Relaxed structures: amorphous Ta0.9Zr0.1O1.49N0.64 on 4H-SiC

The learned potential PET-MAD made the insulator by melting and quenching. DFT then relaxed each cell, the stacks only partly.

A periodic stack with two interfaces, and hydrogen caps where the channel is cut (C120H24N23O51Si120Ta27Zr3), relaxed in r2SCAN:
368
Lattice="9.2284 5.328 0 -9.2284 5.328 0 0 0 43.4929" pbc="T T T"
Si 1.543 2.646 0.037
Si 4.591 2.705 0.044
Si 6.156 5.308 0.009
Si -6.13 5.366 0.028
Si 1.54 8.007 0
Si 4.578 8.01 -0.004
Si 3.068 5.361 0.064
C -3.074 1.792 0.547
C -3.074 7.11 0.541
C 0.002 1.773 0.644
C -1.538 4.449 0.648
C 1.524 4.445 0.58
C -7.689 4.463 0.577
C -4.611 4.45 0.626
C 0.005 7.123 0.618
C -1.538 9.765 0.643
C 3.083 1.796 0.678
C 4.605 4.465 0.671
C 3.061 7.124 0.662
Si -3.074 1.78 2.483
Si -0.001 1.773 2.516
Si 3.077 1.779 2.537
Si -7.693 4.444 2.496
Si -4.611 4.44 2.512
Si -1.537 4.44 2.512
Si 1.531 4.44 2.5
Si 4.613 4.444 2.535
Si -3.073 7.102 2.486
Si 0.001 7.107 2.504
Si 3.072 7.108 2.529
Si -1.536 9.766 2.515
C -1.538 0.888 3.142
C 1.538 0.888 3.142
C -6.152 3.552 3.142
C -3.076 3.552 3.142
C 0 3.552 3.142
C 3.076 3.552 3.142
C 6.152 3.552 3.142
C -4.614 6.216 3.142
C -1.538 6.216 3.142
C 1.538 6.216 3.142
C 4.614 6.216 3.142
C 0 8.88 3.142
Si -1.538 0.888 5.036
Si 1.538 0.888 5.036
Si -6.152 3.552 5.036
Si -3.076 3.552 5.036
Si 0 3.552 5.036
Si 3.076 3.552 5.036
Si 6.152 3.552 5.036
Si -4.614 6.216 5.036
Si -1.538 6.216 5.036
Si 1.538 6.216 5.036
Si 4.614 6.216 5.036
Si 0 8.88 5.036
C -3.076 1.776 5.666
C 0 1.776 5.666
C 3.076 1.776 5.666
C -7.69 4.44 5.666
C -4.614 4.44 5.666
C -1.538 4.44 5.666
C 1.538 4.44 5.666
C 4.614 4.44 5.666
C 7.69 4.44 5.666
C -3.076 7.104 5.666
C 0 7.104 5.666
C 3.076 7.104 5.666
Si -3.076 1.776 7.554
Si 0 1.776 7.554
Si 3.076 1.776 7.554
Si -7.69 4.44 7.554
Si -4.614 4.44 7.554
Si -1.538 4.44 7.554
Si 1.538 4.44 7.554
Si 4.614 4.44 7.554
Si 7.69 4.44 7.554
Si -3.076 7.104 7.554
Si 0 7.104 7.554
Si 3.076 7.104 7.554
C 0 0 8.178
C -4.614 2.664 8.178
C -1.538 2.664 8.178
C 1.538 2.664 8.178
C 4.614 2.664 8.178
C -6.152 5.328 8.178
C -3.076 5.328 8.178
C 0 5.328 8.178
C 3.076 5.328 8.178
C 6.152 5.328 8.178
C -1.538 7.992 8.178
C 1.538 7.992 8.178
Si 0 0 10.071
Si -4.614 2.664 10.071
Si -1.538 2.664 10.071
Si 1.538 2.664 10.071
Si 4.614 2.664 10.071
Si -6.152 5.328 10.071
Si -3.076 5.328 10.071
Si 0 5.328 10.071
Si 3.076 5.328 10.071
Si 6.152 5.328 10.071
Si -1.538 7.992 10.071
Si 1.538 7.992 10.071
C -3.076 1.776 10.702
C 0 1.776 10.702
C 3.076 1.776 10.702
C -7.69 4.44 10.702
C -4.614 4.44 10.702
C -1.538 4.44 10.702
C 1.538 4.44 10.702
C 4.614 4.44 10.702
C 7.69 4.44 10.702
C -3.076 7.104 10.702
C 0 7.104 10.702
C 3.076 7.104 10.702
H -3.076 1.776 11.772
H 0 1.776 11.772
H 3.076 1.776 11.772
H -7.69 4.44 11.772
H -4.614 4.44 11.772
H -1.538 4.44 11.772
H 1.538 4.44 11.772
H 4.614 4.44 11.772
H 7.69 4.44 11.772
H -3.076 7.104 11.772
H 0 7.104 11.772
H 3.076 7.104 11.772
H -3.076 1.776 15.632
H 0 1.776 15.632
H 3.076 1.776 15.632
H -7.69 4.44 15.632
H -4.614 4.44 15.632
H -1.538 4.44 15.632
H 1.538 4.44 15.632
H 4.614 4.44 15.632
H 7.69 4.44 15.632
H -3.076 7.104 15.632
H 0 7.104 15.632
H 3.076 7.104 15.632
C -3.076 1.776 16.702
C 0 1.776 16.702
C 3.076 1.776 16.702
C -7.69 4.44 16.702
C -4.614 4.44 16.702
C -1.538 4.44 16.702
C 1.538 4.44 16.702
C 4.614 4.44 16.702
C 7.69 4.44 16.702
C -3.076 7.104 16.702
C 0 7.104 16.702
C 3.076 7.104 16.702
Si 0 0 17.333
Si -4.614 2.664 17.333
Si -1.538 2.664 17.333
Si 1.538 2.664 17.333
Si 4.614 2.664 17.333
Si -6.152 5.328 17.333
Si -3.076 5.328 17.333
Si 0 5.328 17.333
Si 3.076 5.328 17.333
Si 6.152 5.328 17.333
Si -1.538 7.992 17.333
Si 1.538 7.992 17.333
C 0 0 19.227
C -4.614 2.664 19.227
C -1.538 2.664 19.227
C 1.538 2.664 19.227
C 4.614 2.664 19.227
C -6.152 5.328 19.227
C -3.076 5.328 19.227
C 0 5.328 19.227
C 3.076 5.328 19.227
C 6.152 5.328 19.227
C -1.538 7.992 19.227
C 1.538 7.992 19.227
Si -3.076 1.776 19.85
Si 0 1.776 19.85
Si 3.076 1.776 19.85
Si -7.69 4.44 19.85
Si -4.614 4.44 19.85
Si -1.538 4.44 19.85
Si 1.538 4.44 19.85
Si 4.614 4.44 19.85
Si 7.69 4.44 19.85
Si -3.076 7.104 19.85
Si 0 7.104 19.85
Si 3.076 7.104 19.85
C -3.076 1.776 21.738
C 0 1.776 21.738
C 3.076 1.776 21.738
C -7.69 4.44 21.738
C -4.614 4.44 21.738
C -1.538 4.44 21.738
C 1.538 4.44 21.738
C 4.614 4.44 21.738
C 7.69 4.44 21.738
C -3.076 7.104 21.738
C 0 7.104 21.738
C 3.076 7.104 21.738
Si -1.538 0.888 22.368
Si 1.538 0.888 22.368
Si -6.152 3.552 22.368
Si -3.076 3.552 22.368
Si 0 3.552 22.368
Si 3.076 3.552 22.368
Si 6.152 3.552 22.368
Si -4.614 6.216 22.368
Si -1.538 6.216 22.368
Si 1.538 6.216 22.368
Si 4.614 6.216 22.368
Si 0 8.88 22.368
C -1.538 0.888 24.262
C 1.538 0.888 24.262
C -6.152 3.552 24.262
C -3.076 3.552 24.262
C 0 3.552 24.262
C 3.076 3.552 24.262
C 6.152 3.552 24.262
C -4.614 6.216 24.262
C -1.538 6.216 24.262
C 1.538 6.216 24.262
C 4.614 6.216 24.262
C 0 8.88 24.262
Si 4.617 4.446 24.85
Si -3.075 1.776 24.889
Si -0.004 1.77 24.906
Si -4.616 4.437 24.899
Si -1.537 4.438 24.907
Si 1.53 4.434 24.881
Si -6.16 7.093 24.86
Si -3.072 7.095 24.854
Si -0.002 7.109 24.913
Si 3.076 7.107 24.888
Si -1.523 9.764 24.919
Si 1.537 9.754 24.931
C 6.14 7.094 26.743
C -0.001 1.752 26.779
C -4.622 4.438 26.776
C -1.529 4.444 26.808
C 1.537 4.416 26.757
C 4.617 4.432 26.768
C -6.17 7.08 26.795
C -3.086 7.076 26.767
C -0.018 7.098 26.817
C 3.086 7.09 26.763
C -1.518 9.733 26.808
C 1.54 9.728 26.856
Si -4.624 7.978 27.058
Si 3.067 5.317 27.336
Si -1.558 2.644 27.404
Si 1.513 2.651 27.408
Si -3.087 5.298 27.441
Si 0.026 5.323 27.401
Si 6.182 5.324 27.415
Si 4.625 7.981 27.391
Si -6.161 5.296 27.483
Si 1.548 7.928 27.461
Si -1.575 7.972 27.471
Si 0.011 10.635 27.503
O 1.582 2.565 29.041
O -4.62 2.816 29.018
O 3.001 5.318 28.96
N -1.584 2.638 29.097
O 0.206 5.309 29.06
N 6.266 5.356 29.069
O 1.603 7.624 29.086
O -1.841 7.785 29.069
N 0.068 0.144 29.241
N -3.156 5.319 29.177
N -6.184 5.366 29.217
Ta 7.584 6.197 30.028
Ta -4.781 4.431 30.098
Ta 1.824 6.067 30.242
Ta 1.414 1.188 30.418
Zr -0.941 4.023 30.49
Ta -2.771 6.82 30.551
O 0.867 4.712 31.329
O -1.321 6.058 31.308
O -3.699 8.373 31.26
N -0.045 2.031 31.36
O 2.932 2.144 31.427
O 3.331 5.303 31.412
N -4.068 5.599 31.578
O -5.19 3.284 31.718
O -2.39 3.486 31.749
O 1.616 7.346 31.747
O 7.023 5.905 31.83
O -7.249 5.148 31.961
Ta 4.148 3.901 32.32
Ta 2.364 8.632 32.902
Ta -3.749 4.214 33.003
Ta -1.46 1.841 33.073
Ta -6.287 6.595 33.205
Ta 1.003 4.511 33.263
N 2.566 3.47 33.488
O 5.089 4.937 33.602
O -4.605 7.364 33.721
N -0.474 3.503 33.835
N -3.189 2.383 33.881
O -5.522 4.77 33.86
O -2.718 5.204 34.213
O -1.709 7.982 34.161
N 3.38 7.482 34.336
O -0.946 0.661 34.387
O 1.603 1.156 34.447
N 1.163 9.01 34.409
N 0.708 5.935 34.545
Ta 4.93 6.397 34.795
Zr -3.281 7.096 35.265
Ta -0.263 7.82 35.272
Ta -1.1 4.552 35.527
Ta -8.786 5.553 35.779
O 3.641 5.114 35.927
Ta 2.701 8.608 35.958
O -1.411 6.414 36.19
Ta 1.825 5.549 36.279
O 5.647 3.294 36.437
O -0.588 9.368 36.361
N -2.22 3.503 36.569
N 0.473 4.112 36.552
O -4.266 5.932 36.634
O 5.716 6.354 36.606
N -7.081 5.029 36.687
N 1.478 7.376 36.742
O 0.257 1.595 37.02
N -4.99 3.464 37.151
O 3.082 2.308 37.412
Ta -3.351 2.633 37.703
Zr 4.351 3.937 37.693
Ta -5.546 5.418 37.851
Ta 1.269 2.961 38.038
O 2.315 4.689 38.008
O 5.891 4.293 39.304
O -2.858 3.429 39.377
O -0.029 3.415 39.439
O -6.071 3.952 39.413
O -4.738 6.27 39.425
O -1.246 0.829 39.495
N 1.698 1.413 39.475
O -1.261 5.944 39.453
O -0.547 8.659 39.517
O 4.284 6.444 39.637
O 1.595 6.817 39.645
O 3.533 3.472 39.732
Ta 7.617 4.548 40.437
Ta 3.075 7.788 40.43
Ta -0.085 6.984 40.475
Ta -1.688 4.406 40.612
Ta -5.987 6.992 40.618
Ta 0.041 1.702 40.659
Ta 4.538 4.817 40.722
N 9.006 5.405 41.739
N -1.241 2.829 41.758
O -2.987 5.112 41.821
N 6.121 5.076 41.796
N -0.206 5.483 41.75
O 1.55 7.973 41.827
O -1.371 8.113 41.796
O 1.591 2.449 41.88
O 4.408 2.862 41.894
O 3.16 5.47 41.905
O -6.028 5.557 41.898
O 4.335 8.069 41.873
Si -0.03 5.351 43.443
Si -1.497 2.693 43.46
Si -3.066 5.298 43.47
Si 9.198 5.336 43.461
Si -1.515 8.014 43.458

A periodic stack with two interfaces, and hydrogen caps where the channel is cut (C120H24N23O51Si120Ta27Zr3), relaxed in r2SCAN:
368
Lattice="9.2284 5.328 0 -9.2284 5.328 0 0 0 43.7724" pbc="T T T"
Si -1.529 2.68 0.036
Si -4.599 2.668 0.325
C 0.012 7.099 0.518
C 0.019 1.793 0.614
C -1.548 4.442 0.646
C 4.639 4.447 0.594
C -4.584 4.452 0.626
C 1.529 4.454 0.612
C -6.121 7.104 0.631
C -3.059 7.111 0.617
C 3.073 7.1 0.57
C 6.161 7.087 0.63
C -1.503 9.784 0.629
C -7.653 4.449 0.652
Si 0.009 1.781 2.503
Si -7.69 4.445 2.515
Si -4.608 4.449 2.548
Si -1.535 4.444 2.515
Si 1.532 4.439 2.495
Si 4.621 4.432 2.492
Si -6.148 7.104 2.505
Si -3.072 7.107 2.5
Si -0.002 7.103 2.464
Si 3.068 7.099 2.534
Si -1.532 9.767 2.503
Si 6.157 7.095 2.553
C -1.538 0.888 3.142
C 1.538 0.888 3.142
C -6.152 3.552 3.142
C -3.076 3.552 3.142
C 0 3.552 3.142
C 3.076 3.552 3.142
C 6.152 3.552 3.142
C -4.614 6.216 3.142
C -1.538 6.216 3.142
C 1.538 6.216 3.142
C 4.614 6.216 3.142
C 0 8.88 3.142
Si -1.538 0.888 5.036
Si 1.538 0.888 5.036
Si -6.152 3.552 5.036
Si -3.076 3.552 5.036
Si 0 3.552 5.036
Si 3.076 3.552 5.036
Si 6.152 3.552 5.036
Si -4.614 6.216 5.036
Si -1.538 6.216 5.036
Si 1.538 6.216 5.036
Si 4.614 6.216 5.036
Si 0 8.88 5.036
C -3.076 1.776 5.666
C 0 1.776 5.666
C 3.076 1.776 5.666
C -7.69 4.44 5.666
C -4.614 4.44 5.666
C -1.538 4.44 5.666
C 1.538 4.44 5.666
C 4.614 4.44 5.666
C 7.69 4.44 5.666
C -3.076 7.104 5.666
C 0 7.104 5.666
C 3.076 7.104 5.666
Si -3.076 1.776 7.554
Si 0 1.776 7.554
Si 3.076 1.776 7.554
Si -7.69 4.44 7.554
Si -4.614 4.44 7.554
Si -1.538 4.44 7.554
Si 1.538 4.44 7.554
Si 4.614 4.44 7.554
Si 7.69 4.44 7.554
Si -3.076 7.104 7.554
Si 0 7.104 7.554
Si 3.076 7.104 7.554
C 0 0 8.178
C -4.614 2.664 8.178
C -1.538 2.664 8.178
C 1.538 2.664 8.178
C 4.614 2.664 8.178
C -6.152 5.328 8.178
C -3.076 5.328 8.178
C 0 5.328 8.178
C 3.076 5.328 8.178
C 6.152 5.328 8.178
C -1.538 7.992 8.178
C 1.538 7.992 8.178
Si 0 0 10.071
Si -4.614 2.664 10.071
Si -1.538 2.664 10.071
Si 1.538 2.664 10.071
Si 4.614 2.664 10.071
Si -6.152 5.328 10.071
Si -3.076 5.328 10.071
Si 0 5.328 10.071
Si 3.076 5.328 10.071
Si 6.152 5.328 10.071
Si -1.538 7.992 10.071
Si 1.538 7.992 10.071
C -3.076 1.776 10.702
C 0 1.776 10.702
C 3.076 1.776 10.702
C -7.69 4.44 10.702
C -4.614 4.44 10.702
C -1.538 4.44 10.702
C 1.538 4.44 10.702
C 4.614 4.44 10.702
C 7.69 4.44 10.702
C -3.076 7.104 10.702
C 0 7.104 10.702
C 3.076 7.104 10.702
H -3.076 1.776 11.772
H 0 1.776 11.772
H 3.076 1.776 11.772
H -7.69 4.44 11.772
H -4.614 4.44 11.772
H -1.538 4.44 11.772
H 1.538 4.44 11.772
H 4.614 4.44 11.772
H 7.69 4.44 11.772
H -3.076 7.104 11.772
H 0 7.104 11.772
H 3.076 7.104 11.772
H -3.076 1.776 15.632
H 0 1.776 15.632
H 3.076 1.776 15.632
H -7.69 4.44 15.632
H -4.614 4.44 15.632
H -1.538 4.44 15.632
H 1.538 4.44 15.632
H 4.614 4.44 15.632
H 7.69 4.44 15.632
H -3.076 7.104 15.632
H 0 7.104 15.632
H 3.076 7.104 15.632
C -3.076 1.776 16.702
C 0 1.776 16.702
C 3.076 1.776 16.702
C -7.69 4.44 16.702
C -4.614 4.44 16.702
C -1.538 4.44 16.702
C 1.538 4.44 16.702
C 4.614 4.44 16.702
C 7.69 4.44 16.702
C -3.076 7.104 16.702
C 0 7.104 16.702
C 3.076 7.104 16.702
Si 0 0 17.333
Si -4.614 2.664 17.333
Si -1.538 2.664 17.333
Si 1.538 2.664 17.333
Si 4.614 2.664 17.333
Si -6.152 5.328 17.333
Si -3.076 5.328 17.333
Si 0 5.328 17.333
Si 3.076 5.328 17.333
Si 6.152 5.328 17.333
Si -1.538 7.992 17.333
Si 1.538 7.992 17.333
C 0 0 19.227
C -4.614 2.664 19.227
C -1.538 2.664 19.227
C 1.538 2.664 19.227
C 4.614 2.664 19.227
C -6.152 5.328 19.227
C -3.076 5.328 19.227
C 0 5.328 19.227
C 3.076 5.328 19.227
C 6.152 5.328 19.227
C -1.538 7.992 19.227
C 1.538 7.992 19.227
Si -3.076 1.776 19.85
Si 0 1.776 19.85
Si 3.076 1.776 19.85
Si -7.69 4.44 19.85
Si -4.614 4.44 19.85
Si -1.538 4.44 19.85
Si 1.538 4.44 19.85
Si 4.614 4.44 19.85
Si 7.69 4.44 19.85
Si -3.076 7.104 19.85
Si 0 7.104 19.85
Si 3.076 7.104 19.85
C -3.076 1.776 21.738
C 0 1.776 21.738
C 3.076 1.776 21.738
C -7.69 4.44 21.738
C -4.614 4.44 21.738
C -1.538 4.44 21.738
C 1.538 4.44 21.738
C 4.614 4.44 21.738
C 7.69 4.44 21.738
C -3.076 7.104 21.738
C 0 7.104 21.738
C 3.076 7.104 21.738
Si -1.538 0.888 22.368
Si 1.538 0.888 22.368
Si -6.152 3.552 22.368
Si -3.076 3.552 22.368
Si 0 3.552 22.368
Si 3.076 3.552 22.368
Si 6.152 3.552 22.368
Si -4.614 6.216 22.368
Si -1.538 6.216 22.368
Si 1.538 6.216 22.368
Si 4.614 6.216 22.368
Si 0 8.88 22.368
C -1.538 0.888 24.262
C 1.538 0.888 24.262
C -6.152 3.552 24.262
C -3.076 3.552 24.262
C 0 3.552 24.262
C 3.076 3.552 24.262
C 6.152 3.552 24.262
C -4.614 6.216 24.262
C -1.538 6.216 24.262
C 1.538 6.216 24.262
C 4.614 6.216 24.262
C 0 8.88 24.262
Si -3.075 1.781 24.889
Si 0.001 1.778 24.898
Si -4.612 4.433 24.896
Si -1.549 4.439 24.873
Si 1.541 4.437 24.88
Si 4.613 4.43 24.902
Si -6.158 7.096 24.911
Si -3.083 7.106 24.912
Si 0 7.108 24.886
Si 3.068 7.101 24.904
Si -1.536 9.766 24.901
Si 1.535 9.766 24.91
C -1.573 4.443 26.733
C -3.081 1.779 26.776
C -0.006 1.786 26.788
C -4.615 4.411 26.792
C 1.536 4.434 26.762
C 4.603 4.416 26.804
C 7.684 4.439 26.795
C -6.178 7.077 26.817
C -3.112 7.109 26.822
C -0.014 7.101 26.754
C 3.05 7.091 26.81
C 1.52 9.756 26.807
Si -0.024 5.321 27.307
Si -0.01 0.008 27.425
Si -1.545 2.684 27.416
Si 1.527 2.676 27.413
Si -6.155 5.279 27.436
Si -3.096 5.331 27.4
Si 3.062 5.308 27.392
Si 6.147 5.329 27.365
Si -1.549 7.981 27.434
Si 4.604 7.954 27.404
Si 4.568 2.638 27.485
Si 1.489 7.978 27.457
O -0.125 5.247 28.915
O 6.098 5.463 28.988
O 0.011 0.156 29.061
O 4.362 2.557 29.131
N -1.465 2.816 29.137
O 1.525 2.779 29.099
O 3.069 5.185 29.059
O -3.074 5.338 29.08
O 4.512 7.819 29.081
N -1.403 7.939 29.115
N -5.999 5.084 29.154
N 1.461 8.02 29.204
Ta -1.522 4.571 30.092
Zr 0.013 1.773 30.24
Ta 2.974 8.689 30.262
Ta 2.956 3.866 30.478
Ta 5.251 6.23 30.511
Ta -0.215 7.918 30.474
Ta -5.081 6.149 30.57
O 2.855 2.072 31.206
N 4.698 4.45 31.222
O -0.286 3.546 31.329
N -0.601 6.134 31.257
O -2.934 3.939 31.361
O 3.887 7.288 31.378
O -3.576 6.892 31.633
N -5.567 4.736 31.716
N 6.72 6.545 31.667
N -1.347 9.146 31.672
O 1.893 4.705 31.765
O 1.634 8.569 31.761
O 0.236 0.832 32.039
Ta -3.143 8.649 32.092
Ta 0.134 5.087 32.682
Ta -2.731 2.816 32.856
Ta 8.191 5.289 33.046
Ta -6.191 3.627 33.314
N -1.382 4.083 33.486
O -4.412 3.08 33.676
O -0.677 6.715 33.751
N 6.25 3.968 33.889
O -1.771 1.397 34.179
O 2.096 7.579 34.296
O 3.301 4.18 34.373
N 0.129 9.762 34.362
N -6.254 5.038 34.693
O 1.297 2.01 34.924
N 0.646 4.933 34.88
O -3.309 5.525 34.99
Zr 0.318 7.675 35.095
Ta 4.959 4.303 35.294
Ta -1.474 4.861 35.268
O 5.287 6.2 35.383
Ta -7.932 5.542 35.506
Ta 1.882 3.77 35.631
O -4.841 7.692 35.841
Ta -4.787 5.833 36.078
N -1.883 3.323 36.231
Ta -2.345 1.502 36.362
O -0.982 6.434 36.465
O 0.935 9.2 36.789
O -0.73 0.55 36.927
O 3.166 4.787 36.929
O -4.984 3.97 36.976
O 5.748 4.459 37.11
O -6.724 6.152 37.154
O 1.105 3.056 37.279
O -3.617 5.994 37.628
N 5.822 7.001 38.039
O -1.419 8.408 38.006
Ta 4.451 5.445 38.221
Ta -1.938 6.611 38.215
Ta -0.136 9.725 38.298
Ta 1.802 1.955 38.631
Ta -4.62 3.186 38.589
O 3.447 7.025 38.883
N -0.927 5.537 39.33
N 0.673 0.622 39.491
O 1.819 3.65 39.623
O 0.825 8.69 39.567
O -5.947 4.512 39.677
O -0.946 2.808 39.827
O 7.479 4.741 39.808
O -5.792 7.109 39.756
N -3.489 4.223 39.939
N 4.628 4.433 39.869
O -3.082 7.227 39.876
Ta -1.539 4.372 40.654
Ta -4.617 5.727 40.68
Zr -1.101 1.063 40.839
Ta -3.008 8.882 40.826
Ta -7.576 4.454 40.931
Ta 3.099 3.654 40.98
N -5.967 5.247 42.05
N -4.555 8.021 41.984
O -0.283 5.064 42.084
O 3.037 5.207 42.124
O 6.359 5.332 42.091
N -8.98 5.366 42.056
O -3.068 5.365 42.107
O -1.719 8.163 42.116
O 1.653 8.239 42.1
O -1.671 2.615 42.193
O 1.78 2.74 42.158
Si -0.034 5.285 43.673
Si 6.196 5.312 43.733
Si -4.59 7.986 43.721
Si -1.539 8.022 43.73
Si 1.542 8.04 43.72
Si 1.58 2.672 43.767
Si -9.171 5.335 43.759
Si -6.127 5.343 43.754
Si 3.077 5.297 43.754
Si -3.038 5.351 43.755
